Relaxed surfaces of BaSr3Be4F16 (Pm)

Miller indices refer to the conventional cell with roughly a = 8.5 Å, b = 5.3 Å, c = 6.8 Å, beta = 90.0°. A slab's termination, or an adsorbate's site, needn't be the most stable one. Unless it was free, the lattice is the bulk crystal's, which may come from another functional.

A (210) slab (4 Ba, 16 Be, 64 F and 12 Sr atoms), relaxed in r2SCAN with the first 40 atoms held:
96
Lattice="6.7843 0 0 -0.0281 13.4445 0 0 0 28.7636" pbc="T T F"
F 1.223 3.762 12.168
F 3.226 2.281 12.298
Sr 5.715 2.289 12.309
Be 4.611 5.627 12.279
F 0.16 9.029 12.33
Sr 4.417 9.035 12.337
F 2.146 10.592 12.296
Be 5.463 12.357 12.289
Be 2.137 2.948 13.123
Ba 1.064 6.276 13.081
Sr 2.276 13.017 13.104
F 5.5 4.703 13.158
F 3.698 6.404 13.24
Be 1.219 9.732 13.198
F 4.571 11.489 13.217
F 6.51 13.061 13.159
F 1.223 1.845 13.719
F 2.146 8.67 13.851
F 2.627 3.871 14.263
F 0.642 10.614 14.289
F 3.911 0.714 14.516
F 6.011 7.403 14.474
F 5.5 2.617 14.846
F 4.571 9.384 14.921
F 1.195 13.144 15.455
Be 4.611 1.565 15.566
F 0.16 4.967 15.617
Sr 4.417 4.972 15.624
F 2.146 6.529 15.583
Be 5.463 8.294 15.576
F 3.198 11.663 15.585
Sr 5.687 11.672 15.596
F 5.5 0.641 16.446
Ba 1.064 2.213 16.368
Sr 2.276 8.954 16.391
F 6.51 8.999 16.446
Be 2.109 12.331 16.41
F 3.698 2.342 16.527
Be 1.219 5.669 16.485
F 4.571 7.427 16.504
F 4.613 8.473 7.746
F 5.308 1.659 7.783
F 5.684 10.812 8.266
F 4.623 4.131 8.429
Be 4.654 9.709 8.625
Be 5.516 2.866 8.691
F 0.174 3.356 8.92
F 0.785 7.728 8.924
F 3.366 10.537 8.882
F 2.497 1.109 9.048
F 2.929 6.238 8.951
Sr 5.325 6.516 9.053
F 0.316 13.058 9.088
Sr 4.662 13.161 9.129
Sr 2.427 3.512 9.816
Be 1.829 6.92 9.752
Ba 0.969 10.27 9.775
Be 1.436 0.331 9.878
F 5.138 9.052 10.022
F 4.893 2.305 10.067
F 0.996 5.765 10.39
F 2.244 12.641 10.584
F 2.428 7.868 10.866
F 0.845 1.26 10.963
F 5.912 11.49 11.131
F 3.919 4.828 11.202
F 5.458 6.735 11.563
F 4.621 0.046 11.662
F 1.264 11.199 17.043
F 2.118 4.585 17.141
F 2.583 13.273 17.531
F 0.664 6.525 17.592
F 4.037 10.012 17.856
F 5.923 3.124 17.994
F 4.579 5.29 18.064
F 5.681 11.964 18.073
F 1.448 8.889 18.667
F 1.963 2.314 18.751
Sr 4.364 1.035 18.873
Be 5.305 4.206 18.926
Sr 5.753 7.635 18.886
Be 4.794 10.931 18.853
F 3.377 7.421 19.629
F 6.781 0.876 19.694
Sr 1.997 4.815 19.673
F 6.354 4.997 19.703
F 5.761 10.032 19.678
Ba 1.295 11.558 19.704
F 3.879 11.84 19.685
F 4.217 3.498 19.776
Be 2.077 8.232 19.98
Be 1.315 1.659 20.06
F 2.369 0.568 20.427
F 1.037 7.138 20.374
F 2.216 9.419 20.911
F 1.209 2.869 20.967

A (211) slab (4 Ba, 16 Be, 64 F and 12 Sr atoms), relaxed in r2SCAN with the first 40 atoms held:
96
Lattice="8.5635 0 0 -2.2081 11.8475 0 0 0 28.1815" pbc="T T F"
Ba 0.843 6.667 11.922
Be 2.56 9.667 12.099
F 0.961 2.065 12.155
F -0.985 11.182 12.154
Be 0.098 3.288 12.424
F -0.613 8.731 12.377
Sr 7.2 0.24 12.477
F 5.133 4.813 12.485
F 7.186 2.83 12.562
Be 3.653 4.415 12.745
Sr 5.094 7.51 12.715
F 2.103 10.915 12.83
F 2.54 8.471 13.089
Be -1.046 9.977 13.131
Sr 2.933 1.011 13.249
F 2.93 5.687 13.213
F 6.042 9.786 13.577
F 0.487 4.125 13.665
F 7.096 6.423 13.81
F 3.581 3.403 13.923
F 5.501 1.299 14.123
F -0.09 0.85 14.449
F -0.217 10.329 14.371
F 0.86 6.943 14.646
Ba 6.217 3.768 14.877
Be -0.629 6.768 15.054
F 4.389 8.283 15.109
F 4.128 11.013 15.11
F 4.762 5.832 15.332
Be 5.473 0.389 15.379
F 1.944 1.914 15.44
Sr 1.803 9.188 15.432
F 1.789 11.778 15.517
Be 0.464 1.516 15.7
Sr 1.905 4.61 15.671
F -1.085 8.016 15.785
F -0.649 5.572 16.044
Be 4.328 7.078 16.086
F -0.259 2.788 16.168
Sr 6.1 9.959 16.204
F 5.127 11.79 7.908
F 3.099 7.258 8.369
F 6.024 7.74 8.415
F 1.154 0.687 8.673
Be 8.151 0.679 8.93
Ba 4.108 9.495 8.987
F 4.195 2.253 9.133
F 4.348 5.111 9.226
F 2.157 11.463 9.186
F 7.833 2.183 9.301
Be 3.272 6.193 9.441
F -0.311 8.055 9.604
Sr 1.811 2.949 9.688
F 1.923 5.413 9.682
Be 6.773 7.609 9.715
Be 4.335 0.946 9.941
Sr -0.26 10.464 9.969
F 5.839 11.609 10.221
Sr 5.999 3.802 10.301
F 6.726 6.28 10.563
F 6.077 8.722 10.625
F 2.986 0.856 10.779
F 3.58 6.996 10.801
F 1.736 9.324 10.858
F 5.484 1.226 10.96
F 0.079 4.163 11.145
F 3.193 3.63 11.525
F 4.025 9.905 11.677
F 2.82 6.893 16.523
F 5.835 1.295 16.572
F 0.448 0.534 16.907
F 0.129 10.038 17.084
F 3.683 3.755 17.197
F 5.105 7.359 17.363
F 3.068 9.765 17.39
F 6.201 4.033 17.502
F 1.127 5.145 17.919
Ba 3.098 0.763 18.054
Be 4.813 3.933 18.255
Sr 7.201 6.322 18.27
F 5.129 10.936 18.277
Sr 7.253 1.749 18.466
F -1.545 8.8 18.476
Be -0.11 9.367 18.508
F 0.737 8.008 18.621
Be 3.732 10.347 18.698
F 1.176 2.697 18.884
F 4.738 5.268 19.039
Sr 2.91 6.958 19.03
F 4.936 2.623 19.059
F 3.023 11.667 19.141
Be 0.966 4.223 19.226
F 0.184 10.496 19.465
F -0.56 4.325 19.551
F 3.731 9.15 19.666
F 1.898 4.958 20.179

A (110) slab (3 Ba, 12 Be, 48 F and 9 Sr atoms), relaxed in r2SCAN with the first 35 atoms held:
72
Lattice="6.7843 0 0 -0.0281 9.9414 0 0 0 30.4945" pbc="T T F"
F 3.226 1.711 12.218
Sr 5.715 1.723 12.225
F 5.5 4.281 12.23
F 4.571 9.282 12.345
F 6.011 7.265 12.579
Be 2.137 2.614 12.776
Be 5.463 8.47 13.323
F 2.627 3.862 13.547
F 1.223 1.77 13.704
F 2.146 6.807 13.914
Sr 2.276 9.363 13.875
F 6.51 9.423 13.912
F 5.5 2.871 14.512
F 0.16 5.344 14.463
Sr 4.417 5.351 14.467
F 4.571 7.959 14.487
F 3.911 0.966 14.829
Be 1.219 6.294 15.05
Be 4.611 2.116 15.54
F 0.642 7.488 15.788
F 2.146 5.508 16.017
F 1.223 0.319 16.052
Ba 1.064 2.993 16.082
F 3.698 3.167 16.19
F 5.5 1.535 16.675
F 3.198 8.905 16.664
Sr 5.687 8.917 16.671
F 4.571 6.535 16.791
F 6.011 4.518 17.024
Be 2.109 9.808 17.222
Be 5.463 5.723 17.769
F 2.627 1.115 17.993
F 1.195 8.964 18.149
Sr 2.276 6.616 18.32
F 6.51 6.676 18.358
F 4.348 1.87 8.03
F 5.521 9.535 8.271
Be 5.494 1.076 8.665
F 0.092 1.758 8.843
F 2.5 9.317 9.516
Sr 2.481 1.84 9.574
F 5.455 5.74 10.147
F 0.398 7.906 10.061
Sr 4.759 8.215 10.104
F 4.851 0.901 10.193
F 3.663 3.879 10.425
Be 1.417 8.928 10.559
Be 4.561 4.921 11.097
F 0.824 0.26 11.185
F 1.2 3.036 11.572
Ba 1.051 5.721 11.675
F 2.208 8.199 11.677
F 3.677 5.942 11.849
F 1.914 4.143 18.403
F 5.621 0.1 18.845
Sr 4.381 2.588 18.827
F 4.538 5.203 18.945
F 0.091 2.479 19.097
F 4.001 8.185 19.397
Be 1.127 3.53 19.631
Be 4.75 9.405 19.985
F 2.231 2.768 20.394
F 0.329 4.586 20.365
F 1.367 7.398 20.386
F 3.918 0.648 20.456
Ba 1.327 0.218 20.551
Sr 5.789 6.486 21.038
F 5.741 8.927 21.072
F 3.384 6.412 21.65
Be 2.057 7.182 21.88
F 2.286 8.64 22.305
F 0.876 6.506 22.586

A (001) slab (2 Ba, 8 Be, 32 F and 6 Sr atoms), relaxed in r2SCAN with the first 20 atoms held:
48
Lattice="5.2257 0 0 0 8.4572 0 0 0 28.8857" pbc="T T F"
Ba 0 6.964 12.049
F 1.38 0.798 12.201
F 3.845 0.798 12.201
Be 2.613 4.699 12.212
Be 2.613 0.571 13.116
F 1.377 4.863 13.138
F 3.849 4.863 13.138
Sr 0 2.71 13.276
F 2.613 7.563 13.611
F 2.613 1.636 14.201
F 0 6.768 14.684
F 0 0.899 14.889
Sr 2.613 5.818 15.406
F 1.258 3.59 15.568
F 3.967 3.59 15.568
Be 0 8.007 15.593
Be 0 3.769 16.46
F 1.271 7.908 16.482
F 3.954 7.908 16.482
Sr 2.613 1.63 16.69
F 0 6.79 7.812
F 0 0.973 8.28
Be 0 8.007 8.744
F 1.321 3.649 8.811
F 3.905 3.649 8.811
Sr 2.613 5.799 8.829
Be 0 3.764 9.606
F 1.292 7.838 9.666
F 3.934 7.838 9.666
Sr 2.613 1.65 9.85
F 0 5.207 10.185
F 0 2.69 10.718
F 2.613 5.862 11.211
F 2.613 3.311 11.613
F 0 5.16 17.064
F 0 2.598 17.452
F 2.613 5.867 17.995
F 2.613 3.346 18.371
Ba 0 6.954 18.917
F 1.356 0.849 18.993
F 3.87 0.849 18.993
Be 2.613 4.732 19.051
Sr 0 2.762 19.846
Be 2.613 0.661 19.93
F 1.328 4.811 19.904
F 3.898 4.811 19.904
F 2.613 7.684 20.391
F 2.613 1.844 20.895
